Relaxed structures: Fm-3m NbN(100) on Pbcn CaB2O4(101)

6 cells of NbN(100) on 1 of CaB2O4(101), with [001] along [010]; the film is strained by −0.7% and −2.9% in the plane and +0.9% along its normal. The learned potential PET-MAD placed the film on the substrate, for up to three pairs of terminations. DFT then relaxed up to 6 Å on each side of the interface, with the rest of the substrate held and the rest of the film rigid, and the same atoms of each slab alone.

The interface (28 B, 14 Ca, 36 N, 36 Nb and 56 O atoms), relaxed in r2SCAN+rVV10:
170
Lattice="4.2764 0 0 0 13.1272 0 0 0 46.08" pbc="T T F"
O 3.663 6.215 7.092
B 0.723 5.918 7.305
O 1.166 4.683 7.386
O 1.518 7.074 7.521
B 2.885 7.028 7.851
O 3.317 10.489 8.158
Ca 0.979 9.235 8.47
Ca 1.176 2.989 8.653
O 3.294 7.836 8.85
B 2.902 11.543 8.805
O 1.512 11.686 9.013
B 0.757 12.793 9.331
O 3.654 12.578 9.398
O 1.196 0.895 9.611
O 3.216 3.162 9.689
B 3.607 4.308 10.259
O 0.71 4.459 10.385
O 2.848 5.352 10.725
O 0.983 9.19 10.757
B 1.469 5.499 10.898
Ca 3.1 1.228 11.079
Ca 3.302 7.852 11.106
O 1.035 6.563 11.535
B 1.421 10.18 11.511
O 2.803 10.267 11.731
B 3.558 11.356 12.125
O 0.665 11.145 12.169
O 1.146 1.693 12.4
O 3.12 12.551 12.499
B 0.715 2.87 12.835
O 3.605 3.088 12.801
O 1.467 3.96 13.259
O 3.289 7.718 13.448
B 2.853 4.056 13.458
Ca 0.975 6.386 13.829
Ca 1.163 12.95 13.829
O 3.289 5.054 14.21
B 2.853 8.716 14.2
O 1.467 8.812 14.399
B 0.715 9.903 14.823
O 3.605 9.684 14.857
O 3.126 0.265 15.142
O 1.151 11.088 15.218
B 3.561 1.45 15.537
O 0.671 1.669 15.503
O 2.809 2.541 15.961
B 1.423 2.637 16.16
O 0.988 6.299 16.15
Ca 3.301 4.967 16.531
Ca 3.114 11.531 16.531
O 0.988 3.635 16.912
B 1.423 7.297 16.902
O 2.809 7.393 17.101
B 3.561 8.483 17.525
O 0.671 8.265 17.559
O 1.151 11.973 17.844
O 3.126 9.669 17.92
B 0.715 0.031 18.239
O 3.605 0.25 18.205
O 1.467 1.122 18.663
B 2.853 1.218 18.862
O 3.289 4.88 18.852
Ca 0.975 3.548 19.233
Ca 1.163 10.111 19.233
O 3.289 2.216 19.614
B 2.853 5.878 19.604
O 1.467 5.974 19.803
B 0.715 7.064 20.227
O 3.605 6.846 20.261
O 1.148 8.246 20.638
O 3.094 10.521 20.57
B 3.533 11.72 20.917
O 0.642 11.929 20.859
O 2.78 12.822 21.295
B 1.398 12.895 21.513
O 1.016 3.462 21.56
Ca 3.302 2.135 21.912
Ca 3.104 8.694 21.952
O 0.941 0.732 22.287
B 1.429 4.505 22.267
O 2.808 4.607 22.514
O 0.667 5.561 22.751
B 3.567 5.687 22.934
O 1.137 9.128 23.29
O 3.161 6.854 23.461
B 0.699 10.295 23.738
O 3.596 10.536 23.695
O 3.229 1.785 24.135
O 1.46 11.354 24.214
Ca 1.118 7.188 24.542
B 2.841 11.417 24.459
Ca 0.892 0.579 24.568
B 2.773 2.803 24.868
O 1.39 2.936 24.948
O 3.277 12.37 25.272
O 3.514 3.723 25.578
O 1.029 5.311 25.586
B 0.712 3.952 25.757
N 1.052 8.028 27.146
N 3.188 10.179 27.237
N 1.005 3.65 27.31
N 1.056 12.441 27.379
N 3.183 1.438 27.46
N 3.183 5.868 27.533
Nb 3.193 12.313 27.545
Nb 1.046 5.883 27.651
Nb 3.189 8.086 27.686
Nb 1.049 10.204 27.676
Nb 1.046 1.535 27.781
Nb 3.14 3.668 27.763
Nb 1.051 7.913 29.635
Nb 3.184 10.34 29.61
Nb 1.047 12.275 29.633
Nb 3.177 1.587 29.731
Nb 1.063 3.531 29.711
Nb 3.169 5.946 29.737
N 1.04 1.321 29.843
N 1.03 5.732 29.827
N 3.189 8.14 29.781
N 1.046 10.101 29.786
N 3.185 12.52 29.764
N 3.198 3.776 29.907
N 1.032 3.539 31.919
N 1.046 7.935 31.887
N 3.183 10.353 31.879
N 1.044 12.308 31.912
N 3.186 1.603 31.953
Nb 1.056 5.727 32.039
N 3.195 5.996 31.98
Nb 3.182 12.542 32.044
Nb 1.048 1.353 32.066
Nb 3.167 3.801 32.051
Nb 3.183 8.173 32.059
Nb 1.046 10.134 32.052
N 1.044 1.472 34.191
Nb 3.183 1.472 34.191
Nb 1.044 3.66 34.191
N 3.183 3.66 34.191
N 1.044 5.848 34.191
Nb 3.183 5.848 34.191
Nb 1.044 8.036 34.191
N 3.183 8.036 34.191
N 1.044 10.224 34.191
Nb 3.183 10.224 34.191
Nb 1.044 12.412 34.191
N 3.183 12.412 34.191
N 3.185 1.475 36.364
N 1.047 3.662 36.364
N 3.185 5.85 36.364
N 1.047 8.038 36.364
N 3.185 10.226 36.364
N 1.047 12.414 36.364
Nb 1.047 1.475 36.572
Nb 3.186 3.663 36.572
Nb 1.047 5.851 36.572
Nb 3.186 8.039 36.572
Nb 1.047 10.227 36.572
Nb 3.186 12.414 36.572
Nb 3.192 1.471 38.502
Nb 1.054 3.659 38.502
Nb 3.192 5.847 38.502
Nb 1.054 8.035 38.502
Nb 3.192 10.223 38.502
Nb 1.054 12.41 38.502
N 1.054 1.473 38.796
N 3.193 3.661 38.796
N 1.054 5.848 38.796
N 3.193 8.036 38.796
N 1.054 10.224 38.796
N 3.193 12.412 38.796

The slab of Pbcn CaB2O4(101) alone (28 B, 14 Ca and 56 O atoms), relaxed in r2SCAN+rVV10:
98
Lattice="4.2764 0 0 0 13.1272 0 0 0 32" pbc="T T F"
O 3.663 6.215 6.537
O 1.166 4.683 6.831
B 0.723 5.918 6.75
O 1.518 7.074 6.966
B 2.885 7.028 7.295
O 3.317 10.489 7.602
Ca 0.979 9.235 7.914
Ca 1.176 2.989 8.098
B 2.902 11.543 8.249
O 3.294 7.836 8.294
O 1.512 11.686 8.457
O 3.654 12.578 8.842
B 0.757 12.793 8.775
O 1.196 0.895 9.056
O 3.216 3.162 9.133
B 3.607 4.308 9.704
O 0.71 4.459 9.829
O 2.848 5.352 10.17
O 0.983 9.19 10.202
B 1.469 5.499 10.343
Ca 3.1 1.228 10.524
Ca 3.302 7.852 10.55
O 1.035 6.563 10.98
B 1.421 10.18 10.956
O 2.803 10.267 11.175
O 0.665 11.145 11.614
B 3.558 11.356 11.57
O 1.146 1.693 11.845
O 3.12 12.551 11.943
O 3.605 3.088 12.246
B 0.715 2.87 12.28
O 1.467 3.96 12.704
B 2.853 4.056 12.903
O 3.289 7.718 12.893
Ca 0.975 6.386 13.274
Ca 1.163 12.95 13.274
B 2.853 8.716 13.645
O 3.289 5.054 13.655
O 1.467 8.812 13.844
O 3.605 9.684 14.302
B 0.715 9.903 14.268
O 3.126 0.265 14.586
O 1.151 11.088 14.663
O 0.671 1.669 14.948
B 3.561 1.45 14.982
O 2.809 2.541 15.406
B 1.423 2.637 15.605
O 0.988 6.299 15.595
Ca 3.301 4.967 15.976
Ca 3.114 11.531 15.976
B 1.423 7.297 16.347
O 0.988 3.635 16.357
O 2.809 7.393 16.546
O 0.671 8.265 17.004
B 3.561 8.483 16.97
O 1.151 11.973 17.288
O 3.126 9.669 17.365
O 3.605 0.25 17.65
B 0.715 0.031 17.683
O 1.467 1.122 18.108
B 2.853 1.218 18.307
O 3.289 4.88 18.297
Ca 0.975 3.548 18.678
Ca 1.163 10.111 18.678
B 2.853 5.878 19.049
O 3.289 2.216 19.058
O 1.467 5.974 19.247
O 3.605 6.846 19.706
B 0.715 7.064 19.672
O 3.11 10.516 20.017
O 1.148 8.241 20.105
O 0.659 11.924 20.334
B 3.551 11.713 20.381
O 2.797 12.806 20.772
O 1.028 3.382 20.977
B 1.414 12.889 20.993
Ca 3.302 2.094 21.401
Ca 3.097 8.701 21.424
B 1.463 4.452 21.606
O 0.979 0.747 21.756
O 2.844 4.592 21.776
O 0.706 5.502 22.109
B 3.601 5.637 22.249
O 3.201 6.773 22.838
O 1.183 9.037 22.878
O 3.638 10.479 23.098
B 0.743 10.263 23.165
O 1.497 11.371 23.492
O 3.325 2.111 23.655
B 2.888 11.517 23.687
Ca 1.162 6.948 23.877
Ca 0.98 0.678 24.041
O 3.302 12.574 24.334
B 2.911 2.877 24.681
O 1.543 2.812 25.013
O 1.18 5.204 25.069
B 0.745 3.97 25.203
O 3.688 3.672 25.463

The strained slab of Fm-3m NbN(100) alone (36 N and 36 Nb atoms), relaxed in r2SCAN+rVV10:
72
Lattice="4.2764 0 0 0 13.1272 0 0 0 25.6" pbc="T T F"
N 3.254 1.493 7.078
N 1.116 3.65 7.077
N 3.254 5.869 7.078
N 1.116 8.025 7.077
N 3.254 10.245 7.078
N 1.116 12.401 7.077
Nb 1.115 1.449 7.432
Nb 3.254 3.694 7.432
Nb 1.115 5.824 7.432
Nb 3.254 8.07 7.432
Nb 1.115 10.2 7.432
Nb 3.254 12.446 7.432
Nb 3.252 1.346 9.402
Nb 1.114 3.793 9.401
Nb 3.253 5.721 9.402
Nb 1.114 8.169 9.401
Nb 3.253 10.097 9.402
Nb 1.114 12.544 9.401
N 1.114 1.613 9.525
N 3.253 3.525 9.524
N 1.115 5.989 9.525
N 3.252 7.901 9.524
N 1.115 10.365 9.525
N 3.253 12.277 9.524
N 3.252 1.353 11.641
N 1.115 3.795 11.639
N 3.252 5.728 11.641
N 1.114 8.171 11.639
N 3.252 10.104 11.641
N 1.115 12.546 11.639
Nb 1.113 1.607 11.767
Nb 3.253 3.542 11.764
Nb 1.114 5.983 11.767
Nb 3.253 7.918 11.764
Nb 1.113 10.358 11.767
Nb 3.253 12.294 11.764
N 1.115 1.47 13.902
Nb 3.253 1.47 13.902
Nb 1.115 3.658 13.902
N 3.253 3.658 13.902
N 1.115 5.846 13.902
Nb 3.253 5.846 13.902
Nb 1.115 8.034 13.902
N 3.253 8.034 13.902
N 1.115 10.222 13.902
Nb 3.253 10.222 13.902
Nb 1.115 12.41 13.902
N 3.253 12.41 13.902
N 3.255 1.473 16.075
N 1.117 3.661 16.075
N 3.255 5.848 16.075
N 1.117 8.036 16.075
N 3.255 10.224 16.075
N 1.117 12.412 16.075
Nb 1.118 1.473 16.283
Nb 3.256 3.661 16.283
Nb 1.118 5.849 16.283
Nb 3.256 8.037 16.283
Nb 1.118 10.225 16.283
Nb 3.256 12.412 16.283
Nb 3.263 1.469 18.213
Nb 1.124 3.657 18.213
Nb 3.263 5.845 18.213
Nb 1.124 8.033 18.213
Nb 3.263 10.221 18.213
Nb 1.124 12.409 18.213
N 1.125 1.471 18.507
N 3.263 3.659 18.507
N 1.125 5.846 18.507
N 3.263 8.034 18.507
N 1.125 10.222 18.507
N 3.263 12.41 18.507
